Relaxed surfaces of Ac2Ce2O7 (Fd-3m)

Miller indices refer to the conventional cell with roughly a = 11.4 Å. A slab's termination, or an adsorbate's site, needn't be the most stable one. Unless it was free, the lattice is the bulk crystal's, which may come from another functional.

A (111) slab (8 Ac, 8 Ce and 28 O atoms), relaxed in r2SCAN+rVV10 with the first 19 atoms held:
44
Lattice="8.0315 0 0 -4.0158 6.9555 0 0 0 27.276" pbc="T T F"
O 6.024 1.159 10.947
Ac 0 0 11.767
Ac 4.016 0 11.767
Ac -2.008 3.478 11.767
Ce 2.008 3.478 11.767
O -2.008 5.796 12.587
O 0.283 2.482 12.818
O 3.732 2.482 12.818
O 2.008 5.469 12.818
O 4.299 0.164 14.458
O 7.748 0.164 14.458
O 6.024 3.15 14.458
Ce 0 2.318 15.046
Ce 4.016 2.318 15.046
Ac -2.008 5.796 15.046
Ce 2.008 5.796 15.046
O 2.008 1.487 15.634
O 0.283 4.473 15.634
O 3.732 4.473 15.634
O 0.292 2.487 7.929
O 3.724 2.487 7.929
O 2.008 5.459 7.929
Ce 2.008 1.211 8.533
Ac 6.024 1.159 8.503
Ce 0.045 4.611 8.533
Ce 3.971 4.611 8.533
O -2.008 3.789 8.933
O -3.746 6.8 8.933
O -0.27 6.8 8.933
O 2.008 1.463 10.644
O 0.263 4.485 10.644
O 3.752 4.485 10.644
O -0.337 2.124 17.153
O 4.353 2.124 17.153
O 2.008 6.186 17.153
O -2.008 5.796 17.386
Ac 2.008 1.16 18.275
Ac 0 4.637 18.275
Ac 4.015 4.637 18.275
Ce 6.024 1.159 18.517
O 2.008 3.478 18.883
O 4.193 0.102 19.159
O 7.854 0.102 19.159
O 6.024 3.273 19.159

A (331) slab (16 Ac, 16 Ce and 56 O atoms), relaxed in r2SCAN+rVV10 with the first 32 atoms held:
88
Lattice="8.0315 0 0 4.0158 17.5042 0 0 0 26.1311" pbc="T T F"
O 6.024 4.677 11.249
O 2.008 5.067 11.157
O 3.732 10.99 11.533
O 8.315 10.99 11.533
O 2.008 1.913 11.901
Ce 4.016 0.921 12.134
Ce 8.032 0.921 12.134
Ac 6.024 9.673 12.134
Ce 10.039 9.673 12.134
O 10.039 17.434 12.368
O 3.732 8.357 12.736
O 8.315 8.357 12.736
O 6.024 14.67 13.02
O 10.039 14.28 13.112
Ac 2.008 4.146 13.437
Ce 6.024 4.146 13.437
O 4.299 5.593 13.387
O 7.748 5.593 13.387
Ac 4.016 12.898 13.437
Ac 8.032 12.898 13.437
O 4.299 2.699 13.487
O 7.748 2.699 13.487
O 6.024 11.516 13.763
O 10.039 11.126 13.855
O 4.299 17.439 14.139
O 7.748 17.439 14.139
O 6.024 8.362 14.506
Ce 4.016 7.37 14.74
Ce 8.032 7.37 14.74
Ce 6.024 16.122 14.74
Ac 10.039 16.122 14.74
O 2.008 6.378 14.974
O 2.008 1.289 8.015
Ce 2.008 8.586 8.287
Ac 6.024 8.84 8.313
O 3.637 10.288 8.28
O 8.411 10.288 8.28
O 3.854 7.539 8.358
O 8.194 7.539 8.358
Ac 4.156 17.37 8.497
Ac 7.891 17.37 8.497
O 10.039 16.337 8.616
O 6.024 15.773 8.694
O 4.219 4.442 9.117
O 7.829 4.442 9.117
O 10.039 12.851 9.408
Ac 2.008 3.193 9.537
Ce 6.024 3.435 9.501
Ce 3.958 11.909 9.571
Ce 8.089 11.909 9.571
O 6.024 10.971 9.699
O 4.399 1.763 10.029
O 7.648 1.763 10.029
O 6.024 7.918 10.436
O 2.008 8.183 10.414
Ac 4.007 6.423 10.778
Ac 8.04 6.423 10.778
O 4.288 13.706 10.826
O 7.76 13.706 10.826
Ce 6.024 15.12 10.822
Ac 10.039 15.154 10.788
O 4.316 16.592 10.812
O 7.731 16.592 10.812
O 4.229 14.704 15.346
O 7.818 14.704 15.346
O 6.024 3.499 15.574
O 2.008 3.288 15.674
O 3.939 11.99 15.79
O 8.108 11.99 15.79
Ac 4.025 1.786 16.018
Ac 8.022 1.786 16.018
O 3.675 9.266 15.988
O 8.372 9.266 15.988
Ac 6.024 10.488 15.958
Ce 10.039 10.642 16.047
O 6.024 0.521 16.191
O 2.008 0.061 16.309
O 4.425 6.208 16.534
O 7.622 6.208 16.534
O 10.039 14.796 17.021
Ac 2.008 5.047 17.17
Ce 3.846 13.607 17.166
Ce 8.201 13.607 17.166
Ce 6.024 4.793 17.306
O 6.024 13.074 17.56
O 4.162 3.715 17.734
O 7.886 3.715 17.734
O 10.039 12.262 17.676

A (110) slab (12 Ac, 12 Ce and 42 O atoms), relaxed in r2SCAN+rVV10 with the first 26 atoms held:
66
Lattice="8.0315 0 0 0 11.3583 0 0 0 27.8473" pbc="T T F"
Ac 2.008 2.84 11.916
Ce 6.024 2.84 11.916
Ce 2.008 8.519 11.916
Ac 6.024 8.519 11.916
O 4.299 1.42 12.199
O 7.748 1.42 12.199
O 0.283 9.938 12.199
O 3.732 9.938 12.199
Ce 0 0 13.924
Ce 4.016 0 13.924
O 2.008 1.019 13.924
O 6.024 3.858 13.924
O 2.008 4.259 13.924
Ac 0 5.679 13.924
Ac 4.016 5.679 13.924
O 6.024 7.099 13.924
O 2.008 7.5 13.924
O 6.024 10.339 13.924
O 4.299 1.42 15.648
O 7.748 1.42 15.648
O 0.283 9.938 15.648
O 3.732 9.938 15.648
Ac 2.008 2.84 15.932
Ce 6.024 2.84 15.932
Ce 2.008 8.519 15.932
Ac 6.024 8.519 15.932
O 4.178 1.462 7.804
O 7.869 1.462 7.804
Ce 6.024 2.57 7.969
Ac 2.008 2.837 8.046
O 4.401 4.2 8.377
O 7.646 4.2 8.377
O 2.008 4.638 9.84
O 2.008 1.504 9.91
O 6.024 1.78 9.962
Ce 4.061 5.597 9.955
Ce 7.986 5.597 9.955
O 6.024 6.48 10.033
O 2.008 9.634 10.011
O 6.024 10.024 10.046
Ac 0.007 11.29 9.973
Ac 4.009 11.29 9.973
O 0.286 7.04 11.603
O 3.73 7.04 11.603
O 4.263 4.244 11.655
O 7.784 4.244 11.655
O 4.263 4.244 16.192
O 7.784 4.244 16.192
O 0.286 7.04 16.245
O 3.73 7.04 16.245
O 6.024 6.48 17.815
O 2.008 9.634 17.836
O 6.024 10.024 17.801
O 2.008 1.504 17.937
O 6.024 1.78 17.886
Ce 4.061 5.597 17.893
Ce 7.986 5.597 17.893
Ac 0.007 11.29 17.874
Ac 4.009 11.29 17.874
O 2.008 4.638 18.007
O 4.401 4.2 19.47
O 7.646 4.2 19.47
Ac 2.008 2.837 19.801
Ce 6.024 2.57 19.878
O 4.178 1.462 20.043
O 7.869 1.462 20.043

A (331) slab (16 Ac, 16 Ce and 56 O atoms), relaxed in r2SCAN+rVV10 with the first 34 atoms held:
88
Lattice="8.0315 0 0 4.0158 17.5042 0 0 0 26.6906" pbc="T T F"
O 6.024 9.673 11.249
O 10.039 9.283 11.341
O 4.299 15.597 11.625
O 7.748 15.597 11.625
O 6.024 6.519 11.993
Ce 4.016 5.528 12.226
Ce 8.032 5.528 12.226
Ce 6.024 14.28 12.226
Ac 10.039 14.28 12.226
O 2.008 4.536 12.46
O 4.299 12.963 12.828
O 7.748 12.963 12.828
O 6.024 1.772 13.112
O 2.008 1.382 13.203
Ac 0 0 13.529
Ac 4.016 0 13.529
Ce 2.008 8.752 13.529
Ac 6.024 8.752 13.529
O 3.732 10.199 13.479
O 8.315 10.199 13.479
O 3.732 7.305 13.579
O 8.315 7.305 13.579
O 6.024 15.732 13.947
O 10.039 16.122 13.855
O 4.299 4.541 14.23
O 7.748 4.541 14.23
O 10.039 12.968 14.598
Ac 2.008 3.224 14.832
Ce 6.024 3.224 14.832
Ce 4.016 11.977 14.832
Ce 8.032 11.977 14.832
O 6.024 10.985 15.066
O 4.299 1.908 15.434
O 7.748 1.908 15.434
O 2.008 6.258 7.991
O 6.024 5.934 8.162
Ac 3.948 4.784 8.478
Ac 8.099 4.784 8.478
O 6.024 2.754 8.797
O 2.008 3.311 8.756
O 6.024 16.819 9.114
O 3.844 9.18 9.191
O 8.203 9.18 9.191
Ce 2.008 8.002 9.402
Ac 6.024 7.875 9.618
O 10.039 15.857 9.769
Ce 4.037 16.54 9.767
Ce 8.011 16.54 9.767
O 3.69 6.469 10.283
O 8.358 6.469 10.283
O 6.024 12.981 10.586
Ce 6.024 2.341 10.754
O 10.039 12.448 10.763
O 4.155 0.762 10.887
O 7.892 0.762 10.887
Ac 2.008 2.468 10.905
O 4.289 3.709 10.881
O 7.759 3.709 10.881
Ac 3.974 11.023 10.931
Ac 8.074 11.023 10.931
O 6.024 7.883 15.845
O 2.008 8.051 15.766
Ce 6.024 15.204 16.028
O 4.326 13.925 16.09
O 7.722 13.925 16.09
Ac 10.039 15.123 16.084
O 4.315 16.692 16.079
O 7.732 16.692 16.079
Ac 4.004 6.486 16.233
Ac 8.043 6.486 16.233
O 6.024 4.692 16.577
O 2.008 4.933 16.565
O 3.606 10.896 16.66
O 8.441 10.896 16.66
O 2.008 1.828 17.31
Ac 6.024 9.719 17.28
Ce 4.1 0.947 17.369
Ce 7.947 0.947 17.369
Ce 10.039 9.48 17.413
O 10.039 17.355 17.577
O 3.879 8.45 17.85
O 8.169 8.451 17.85
O 4.426 2.531 18.673
O 7.621 2.531 18.673
Ac 2.008 3.997 18.669
Ce 6.024 4.28 18.692
O 4.163 5.289 18.651
O 7.884 5.289 18.651

A (110) slab (12 Ac, 12 Ce and 42 O atoms), relaxed in r2SCAN+rVV10 with the first 22 atoms held:
66
Lattice="8.0315 0 0 0 11.3583 0 0 0 26.1228" pbc="T T F"
O 4.299 4.259 11.916
O 7.748 4.259 11.916
O 0.283 7.099 11.916
O 3.732 7.099 11.916
Ac 2.008 2.84 12.199
Ce 6.024 2.84 12.199
Ce 2.008 8.519 12.199
Ac 6.024 8.519 12.199
O 4.299 1.42 12.483
O 7.748 1.42 12.483
O 0.283 9.938 12.483
O 3.732 9.938 12.483
Ce 0 0 14.207
Ce 4.016 0 14.207
O 2.008 1.019 14.207
O 6.024 3.858 14.207
O 2.008 4.259 14.207
Ac 0 5.679 14.207
Ac 4.016 5.679 14.207
O 6.024 7.099 14.207
O 2.008 7.5 14.207
O 6.024 10.339 14.207
O 4.159 1.567 8.046
O 7.889 1.567 8.046
O 0.143 9.791 8.046
O 3.873 9.791 8.046
Ce 6.024 2.666 8.217
Ce 2.008 8.693 8.217
Ac 2.008 2.923 8.302
Ac 6.024 8.436 8.302
O 4.451 4.203 8.609
O 7.596 4.203 8.609
O 0.436 7.155 8.609
O 3.58 7.155 8.609
Ac 0 0 10.035
Ac 4.016 0 10.035
Ce 0 5.679 10.116
Ce 4.016 5.679 10.116
O 2.008 1.498 10.168
O 6.024 1.735 10.218
O 2.008 4.549 10.166
O 6.024 6.809 10.166
O 2.008 9.624 10.218
O 6.024 9.861 10.168
O 4.292 1.418 15.949
O 7.755 1.418 15.949
O 0.276 9.94 15.949
O 3.74 9.94 15.949
Ac 2.008 2.702 16.132
Ac 6.024 8.656 16.132
Ce 6.024 2.804 16.312
Ce 2.008 8.555 16.312
O 4.151 4.244 16.647
O 7.896 4.244 16.647
O 0.135 7.114 16.647
O 3.88 7.114 16.647
Ac 0 0 18.047
Ac 4.016 0 18.047
O 2.008 1.346 18.098
O 6.024 1.753 18.126
O 2.008 9.605 18.126
O 6.024 10.013 18.098
Ce 0 5.679 18.178
Ce 4.016 5.679 18.178
O 2.008 5.452 18.83
O 6.024 5.907 18.83

A (221) slab (24 Ac, 24 Ce and 84 O atoms), relaxed in r2SCAN+rVV10 with the first 57 atoms held:
132
Lattice="8.0315 0 0 0 24.0945 0 0 0 28.9177" pbc="T T F"
O 4.299 12.811 12.087
O 7.748 12.811 12.087
Ce 0 5.354 12.293
Ce 4.016 5.354 12.293
Ac 0 17.402 12.293
Ac 4.016 17.402 12.293
O 0.283 21.992 12.499
O 3.732 21.992 12.499
O 2.008 4.394 12.633
O 2.008 16.063 12.766
O 6.024 15.685 12.9
O 0.283 10.134 13.033
O 3.732 10.134 13.033
Ce 2.008 8.701 13.239
Ac 6.024 8.701 13.239
Ce 2.008 20.748 13.239
Ac 6.024 20.748 13.239
O 0.283 7.268 13.446
O 3.732 7.268 13.446
O 6.024 1.717 13.579
O 2.008 1.339 13.713
O 2.008 13.008 13.846
O 0.283 19.504 13.98
O 3.732 19.504 13.98
Ac 0 0 14.186
Ac 4.016 0 14.186
Ce 0 12.047 14.186
Ce 4.016 12.047 14.186
O 4.299 4.591 14.392
O 7.748 4.591 14.392
O 6.024 11.087 14.526
O 6.024 22.756 14.659
O 2.008 22.378 14.793
O 4.299 16.827 14.927
O 7.748 16.827 14.927
Ac 2.008 3.346 15.133
Ce 6.024 3.346 15.133
Ac 2.008 15.394 15.133
Ce 6.024 15.394 15.133
O 4.299 13.961 15.339
O 7.748 13.961 15.339
O 2.008 8.409 15.472
O 6.024 8.032 15.606
O 6.024 19.701 15.739
O 4.299 2.102 15.873
O 7.748 2.102 15.873
Ac 0 6.693 16.079
Ac 4.016 6.693 16.079
Ce 0 18.74 16.079
Ce 4.016 18.74 16.079
O 0.283 11.283 16.285
O 3.732 11.283 16.285
O 2.008 17.78 16.419
O 2.008 5.354 16.552
O 6.024 4.976 16.686
O 0.283 23.52 16.82
O 3.732 23.52 16.82
O 2.008 5.623 8.021
O 6.024 5.336 8.241
Ac 0.077 4.242 8.634
Ac 3.939 4.242 8.634
O 0.165 8.628 8.913
O 3.85 8.628 8.913
O 2.008 2.784 9.079
O 6.024 2.173 9.176
Ce 2.008 7.549 9.248
Ac 6.024 7.443 9.469
O 6.024 12.296 9.903
O 2.008 23.006 9.897
O 2.008 11.996 10.082
O 0.316 6.068 10.284
O 3.7 6.068 10.284
Ac 4.024 10.761 10.437
Ac 8.023 10.761 10.437
Ce 0.017 22.75 10.549
Ce 3.999 22.75 10.549
O 6.024 22.066 10.639
O 4.195 15.391 10.775
O 7.853 15.391 10.775
O 6.024 9.356 10.995
O 2.008 8.906 11.101
Ce 6.024 14.147 11.098
Ce 6.024 2.032 11.155
O 4.288 3.392 11.153
O 7.76 3.392 11.153
Ac 2.008 2.167 11.288
Ac 2.008 14.052 11.321
O 4.158 0.473 11.515
O 7.889 0.473 11.515
O 2.008 19.281 11.756
O 6.024 6.269 12.014
O 6.024 18.789 12.004
Ac 6.024 10.13 16.851
Ce 2.008 22.039 16.906
Ce 2.008 10.091 16.954
Ac 6.024 21.96 16.96
O 0.302 20.803 17.141
O 3.713 20.803 17.141
O 2.008 14.783 17.545
O 6.024 14.939 17.456
O 2.008 2.222 17.716
O 0.27 8.754 17.778
O 3.746 8.754 17.778
Ce 4.064 1.34 17.866
Ce 7.983 1.34 17.866
O 4.425 17.876 18.021
O 7.622 17.876 18.021
Ac 4.032 13.454 18.064
Ac 8.015 13.454 18.064
O 6.024 0.421 18.241
O 6.024 11.902 18.54
O 2.008 11.693 18.577
Ce 6.024 4.649 18.804
O 4.292 6.032 18.763
O 7.755 6.032 18.763
Ac 2.008 16.769 18.758
Ac 2.008 4.683 18.886
Ce 6.024 16.548 18.921
O 4.337 3.222 18.998
O 7.71 3.222 18.998
O 4.152 15.573 19.472
O 7.895 15.573 19.472
Ce 0.09 8.053 19.786
Ce 3.926 8.053 19.786
O 6.024 8.798 19.791
O 2.008 6.925 20.118
O 0.138 12.498 20.585
O 3.877 12.498 20.585
Ac 6.024 11.205 20.726
Ce 2.008 11.512 20.722
O 0.432 9.763 20.895
O 3.583 9.763 20.895

A (531) slab (24 Ac, 24 Ce and 84 O atoms), relaxed in r2SCAN+rVV10 with the first 46 atoms held:
132
Lattice="13.911 0 0 -2.3185 13.7164 0 0 0 27.2573" pbc="T T F"
O -0.327 8.34 11.678
O 0.996 10.915 11.74
O 7.951 1.012 11.949
O 12.915 5.544 12.022
Ce 0 3.527 12.121
Ac 6.955 3.527 12.121
Ce -1.159 10.385 12.121
Ce 5.796 10.385 12.121
O 0.996 1.51 12.22
O 5.96 6.042 12.293
O 10.597 9.855 12.502
O -1.991 12.43 12.564
O 4.637 3.135 12.841
O 3.641 10.353 12.773
O 11.92 3.025 13.044
Ac 3.478 5.291 13.081
Ac 10.433 5.291 13.081
O 8.947 7.557 13.118
Ce 2.318 12.149 13.081
Ac 9.274 12.149 13.081
O 2.318 7.446 13.321
O 3.314 0.228 13.389
O 6.628 11.868 13.598
O 10.27 0.726 13.66
O 0.996 4.539 13.869
O 5.96 9.071 13.942
Ce 1.159 0.196 14.041
Ce 8.115 0.196 14.041
Ac 0 7.054 14.041
Ce 6.955 7.054 14.041
O 7.951 5.037 14.14
O -0.996 9.569 14.213
O 3.641 13.382 14.422
O 7.283 2.241 14.484
O 12.915 0.164 14.693
O 11.592 6.662 14.761
Ac 4.637 1.959 15.001
Ce 11.592 1.959 15.001
O 4.964 6.552 14.964
Ac 3.478 8.818 15.001
Ac 10.433 8.818 15.001
O 1.991 11.084 15.038
O 9.274 10.973 15.241
O 10.27 3.755 15.309
O 1.991 1.678 15.518
O 3.314 4.253 15.58
Ce 5.826 3.238 8.34
O 5.288 7.69 8.263
O 10.492 12.338 8.349
Ce 12.469 3.447 8.419
O 0.569 4.067 8.378
Ce 11.394 10.437 8.405
O 3.968 3.864 8.456
Ac 4.619 10.043 8.525
O 3.676 12.596 8.504
O 10.479 3.099 8.733
O 11.843 5.434 8.763
O 12.173 8.607 8.875
O 2.464 9.878 9.086
O 9.567 9.872 9.239
O 6.834 4.701 9.35
Ce 2.217 5.12 9.321
Ac 9.385 5.345 9.35
O 9.043 0.324 9.381
Ac 1.358 12.019 9.442
Ac 8.141 11.961 9.39
O 2.376 0.318 9.611
O 1 6.805 9.69
O -1.258 11.315 9.931
O 5.857 2.081 10.01
Ce 5.732 6.849 10.088
O 7.914 7.308 10.091
Ce 4.748 13.638 10.058
Ce -1.155 6.929 10.203
O 5.696 11.556 10.173
O 12.831 2.399 10.273
Ac -2.229 13.691 10.299
O 3.568 6.272 10.595
O 4.929 8.895 10.669
O 10.591 6.801 10.892
O 9.255 13.308 10.906
Ac 10.35 1.747 11.145
O 2.054 3.932 11.123
O 2.721 13.209 11.12
Ac 2.266 8.582 11.157
Ce 9.26 8.63 11.203
Ac 3.427 1.688 11.258
O 9.23 4.017 11.288
O 7.966 10.483 11.446
O 7.98 8.148 15.746
O -0.946 12.624 15.772
Ce 8.184 3.739 15.978
O 1.073 8.58 16.019
Ce 1.196 3.772 16.089
Ce 0.052 10.611 16.078
Ac 6.934 10.578 16.063
O 5.869 13.047 16.09
O 12.933 3.181 16.249
O 6.024 3.565 16.538
O 0.334 5.818 16.486
O 4.501 10.146 16.858
O 11.885 10.149 16.851
Ac 3.399 12.393 16.896
Ce 4.647 5.336 17.023
O 11.161 1.009 17.056
Ac 11.544 5.588 17.104
Ac 10.298 12.313 17.116
O 4.636 0.923 17.23
O 8.761 5.465 17.208
O 3.368 7.251 17.182
O 10.245 7.858 17.58
O 1.008 11.803 17.59
Ac 2.177 0.401 17.666
O 8.281 2.261 17.667
Ce 8.025 7.407 17.819
O 7.878 12.148 17.768
Ce 9.107 0.196 17.886
Ce 1.203 7.379 17.895
O 1.202 2.79 17.982
O 5.981 6.69 18.239
O 7.005 9.191 18.197
O -0.942 7.633 18.423
O -0.017 0.114 18.456
Ac 6.017 2.273 18.608
Ac 12.816 2.276 18.585
O 4.422 4.094 18.646
Ac 4.606 8.647 18.729
O 4.772 13.632 18.657
Ce 11.533 9.173 18.771
O 11.801 4.267 18.942
O 10.442 10.715 19.14
O 2.19 8.488 19.262

A (211) slab (20 Ac, 20 Ce and 70 O atoms), relaxed in r2SCAN+rVV10:
110
Lattice="8.0315 0 0 0 19.6731 0 0 0 27.3925" pbc="T T F"
O 3.787 0.676 7.593
O 0.174 0.006 7.714
Ac 4.227 13.393 8.117
O 4.023 15.6 8.116
Ce 3.767 2.597 8.166
Ce 1.857 19.284 8.729
O 5.627 2.316 8.904
O 5.96 7.651 8.93
O 2.422 12.2 8.96
O 1.759 17.085 8.956
Ac 6.12 19.5 9.018
O 1.936 7.598 9.221
Ce 5.933 9.677 9.214
O 5.839 11.782 9.215
Ac 1.931 9.929 9.528
O 2.276 1.823 9.58
O 3.67 4.193 9.724
O 6.113 17.067 9.707
Ce 3.852 16.501 10.018
O 0.126 4.182 10.132
O 3.722 18.761 10.087
Ac 3.91 6.648 10.303
Ac 7.998 6.612 10.305
Ce 0.114 16.54 10.304
O 4.195 9.364 10.414
O 7.678 9.432 10.426
O 4.285 14.1 10.378
O 0.31 18.892 10.354
O 7.663 14.266 10.577
Ce 1.874 3.392 11.059
Ac 6.024 3.267 11.166
O 2.017 15.673 11.246
O 6.013 0.797 11.342
Ac 1.947 13.239 11.324
O 5.929 5.789 11.397
Ce 6.032 13.141 11.355
O 2.001 5.563 11.717
O 1.952 10.383 11.889
O 7.696 12.009 12.343
O 4.355 11.989 12.408
O 4.291 17.009 12.373
O 0.299 2.585 12.534
O 3.574 2.652 12.474
O 7.773 17.039 12.456
Ac 4.067 19.566 12.479
Ac 7.905 19.596 12.634
O 0.219 7.64 12.713
O 3.69 7.662 12.74
Ce 3.962 9.913 12.801
Ce 7.971 9.883 12.763
O 5.958 14.124 13.364
O 5.979 9.282 13.513
Ce 1.968 6.558 13.696
Ac 5.956 6.558 13.696
O 2.018 13.845 13.693
Ac 2.05 16.394 13.696
Ce 5.967 16.394 13.696
O 2.018 18.943 13.699
O 5.979 3.833 13.88
O 5.958 18.665 14.029
Ce 3.962 3.202 14.591
Ce 7.971 3.232 14.63
O 0.219 5.475 14.68
O 3.69 5.453 14.653
Ac 7.905 13.192 14.759
O 0.299 10.531 14.858
O 3.574 10.464 14.919
Ac 4.067 13.223 14.914
O 7.773 15.749 14.937
O 4.355 1.127 14.985
O 7.696 1.106 15.049
O 4.291 15.78 15.02
O 1.952 2.732 15.503
O 2.001 7.553 15.676
O 5.929 7.326 15.996
Ce 6.032 19.648 16.037
O 6.013 12.319 16.05
O 2.017 17.116 16.146
Ac 1.947 19.55 16.069
Ac 6.024 9.848 16.226
Ce 1.874 9.723 16.333
O 7.663 18.522 16.816
O 7.678 3.683 16.966
O 4.195 3.751 16.978
O 0.31 13.896 17.039
O 4.285 18.689 17.015
Ac 3.91 6.468 17.09
Ac 7.998 6.503 17.087
Ce 0.114 16.249 17.088
O 0.126 8.933 17.261
O 3.722 14.028 17.305
Ce 3.852 16.287 17.375
O 3.67 8.922 17.669
O 6.113 15.722 17.686
O 2.276 11.293 17.813
Ac 1.931 3.187 17.864
O 5.839 1.333 18.178
Ce 5.933 3.439 18.178
O 1.936 5.518 18.172
O 2.422 0.915 18.432
Ac 6.12 13.288 18.375
O 1.759 15.704 18.437
O 5.96 5.464 18.462
O 5.627 10.799 18.489
Ce 1.857 13.505 18.663
Ce 3.767 10.518 19.226
O 4.023 17.188 19.277
Ac 4.227 19.395 19.276
O 0.174 13.109 19.679
O 3.787 12.439 19.8

A (531) slab (24 Ac, 24 Ce and 84 O atoms), relaxed in r2SCAN+rVV10 with the first 48 atoms held:
132
Lattice="13.911 0 0 -2.3185 13.7164 0 0 0 27.1104" pbc="T T F"
O 3.314 0.228 11.531
O 2.318 7.446 11.463
O 6.628 11.868 11.74
O 10.27 0.726 11.802
O 0.996 4.539 12.011
O 5.96 9.071 12.084
Ce 1.159 0.196 12.183
Ce 8.115 0.196 12.183
Ac 0 7.054 12.183
Ce 6.955 7.054 12.183
O 7.951 5.037 12.282
O -0.996 9.569 12.355
O 7.283 2.241 12.626
O 3.641 13.382 12.564
O 12.915 0.164 12.835
O 11.592 6.662 12.903
Ac 4.637 1.959 13.143
Ce 11.592 1.959 13.143
O 4.964 6.552 13.106
Ac 3.478 8.818 13.143
Ac 10.433 8.818 13.143
O 1.991 11.084 13.18
O 9.274 10.973 13.383
O 10.27 3.755 13.451
O 1.991 1.678 13.66
O 3.314 4.253 13.722
O 7.951 8.066 13.931
O -0.996 12.598 14.004
Ce 1.159 3.723 14.103
Ce 8.115 3.723 14.103
Ce 0 10.581 14.103
Ac 6.955 10.581 14.103
O 0.996 8.564 14.202
O 5.96 13.096 14.275
O 12.915 3.193 14.484
O 0.327 5.768 14.546
O 5.96 3.691 14.755
O 4.637 10.189 14.823
O 11.92 10.079 15.026
O 11.265 0.894 15.1
Ce 4.637 5.487 15.063
Ac 11.592 5.487 15.063
Ac 3.478 12.345 15.063
Ac 10.433 12.345 15.063
O 4.637 0.784 15.303
O 3.314 7.282 15.371
O 8.947 5.205 15.58
O 10.27 7.78 15.642
O 6.561 5.235 8.037
O -1.669 11.233 8.338
O 5.785 1.994 8.443
Ce 12.626 6.819 8.438
Ce 6.667 0.157 8.608
O 12.949 2.415 8.555
Ce 5.584 6.865 8.593
O 10.779 7.408 8.587
Ac 11.564 13.612 8.581
O 4.777 9.163 8.673
O 3.51 6.618 8.979
O 2.376 13.345 9.133
O 9.419 13.454 9.135
Ac 3.459 1.745 9.437
O 2.028 3.834 9.409
Ac 2.456 8.763 9.41
Ac 10.59 1.866 9.481
O -0.222 8.21 9.457
O 9.394 3.909 9.635
Ce 9.068 8.754 9.591
O 7.995 10.583 9.611
O 7.082 8.092 9.803
O 8.086 1.181 9.86
Ac 6.979 3.677 10.001
O 4.652 12.345 9.989
Ce 0.093 3.464 10.095
O 12.762 5.627 10.062
Ce -1.203 10.428 10.151
O 0.968 10.804 10.181
O 1.015 1.383 10.283
Ce 5.795 10.301 10.26
O 5.776 5.863 10.581
O 10.485 9.879 10.741
O -2.027 12.451 10.733
O 4.613 3.045 10.955
O 3.596 10.109 11.026
Ce 2.454 12.117 11.143
O 12 3.006 11.225
Ac 3.417 5.255 11.172
Ac 9.183 12.166 11.191
Ac 10.346 5.222 11.322
O 9.176 7.49 11.361
O 8.33 2.413 15.91
O 1.085 11.683 15.876
Ac 2.342 0.424 16.031
Ce 1.188 7.248 15.969
Ce 8.151 7.258 16.063
O 8.097 12.017 16.088
Ce 9.321 0.42 16.16
O 1.235 2.835 16.177
O 5.977 6.735 16.327
O -0.961 7.125 16.611
O 7.178 9.407 16.56
Ac 12.701 2.22 16.915
O 4.864 13.694 16.92
Ac 4.46 8.919 17.011
O 11.52 13.635 16.981
Ac 5.688 2.217 17.124
Ce 11.592 8.872 17.106
O 4.226 4.576 17.18
O 11.623 4.45 17.314
O 1.828 8.963 17.286
O 10.333 1.582 17.658
Ac 9.154 3.923 17.727
O 1.329 5.796 17.695
O 10.226 10.856 17.688
O 3.474 11.29 17.739
O 3.274 1.965 17.805
Ce 8.039 10.815 17.819
Ce 2.181 3.718 17.937
Ce 1.212 10.914 17.861
O 8.221 6.372 18.001
O -0.902 10.302 18.2
O 0.186 12.751 18.339
O 6.975 3.701 18.514
O 0.158 3.45 18.743
Ac -0.896 5.791 18.664
Ac 5.938 5.894 18.673
O 6.749 12.178 18.685
O 11.472 7.715 18.768
Ac -2.005 12.27 18.811
Ce 4.611 12.828 18.838
O 5.205 8.056 18.988
O 5.911 0.657 19.273

A (311) slab (12 Ac, 12 Ce and 42 O atoms), relaxed in r2SCAN+rVV10 with the first 30 atoms held:
66
Lattice="8.0315 0 0 -4.0158 13.3187 0 0 0 28.5216" pbc="T T F"
O 0.283 9.943 12.302
O 3.732 9.943 12.302
Ac 2.008 0.605 12.609
Ce 6.024 0.605 12.609
Ac 0 7.265 12.609
Ac 4.016 7.265 12.609
O -0.283 4.587 12.916
O 4.299 4.587 12.916
O -2.008 11.332 13.4
O 0.283 13.062 13.772
O 3.732 13.062 13.772
O 2.008 6.659 13.893
Ac 2.008 4.238 14.321
Ce 6.024 4.238 14.321
O 6.024 6.488 14.256
Ce 0 10.897 14.321
Ce 4.016 10.897 14.321
O 6.024 1.987 14.387
O 2.008 1.816 14.749
O -0.283 8.732 14.87
O 4.299 8.732 14.87
O 2.008 10.463 15.243
O -0.283 3.889 15.726
O 4.299 3.889 15.726
Ac 0 1.211 16.034
Ac 4.016 1.211 16.034
Ce -2.008 7.87 16.034
Ac 2.008 7.87 16.034
O -0.283 11.852 16.341
O 4.299 11.852 16.341
O 6.023 0.295 8.168
Ac 0.176 12.993 9.314
Ac 3.839 12.992 9.314
O 0.219 10.64 9.609
O 3.795 10.639 9.61
O 2.005 3.781 9.778
O -2.009 12.701 10.463
O 6.022 3.68 10.605
Ce 2.006 9.989 10.741
Ce 0.157 3.526 10.943
Ce 3.859 3.525 10.942
Ac -2.007 10.225 10.968
O 2.008 12.481 10.984
O 2.008 7.831 11.201
O -0.174 1.424 11.331
O 4.188 1.425 11.329
O -2.008 7.87 11.47
O 2.008 3.083 12.197
O 2.01 5.223 16.884
O -0.205 6.811 17.128
O 4.194 6.856 17.092
O 1.912 0.669 17.432
O -1.977 9.529 17.355
O 6.069 0.653 17.513
Ce 4.007 4.823 17.63
Ce 0.011 4.783 17.718
Ac 2.204 11.634 17.655
Ce -2.072 11.63 17.858
O 3.866 2.607 18.164
O 5.981 4.429 18.555
O 0.325 2.85 18.742
O 4.118 11.872 18.993
O -0.668 12.779 19.274
Ce 2.428 1.352 19.447
Ac 5.914 2.155 19.439
O 3.878 1.972 20.728
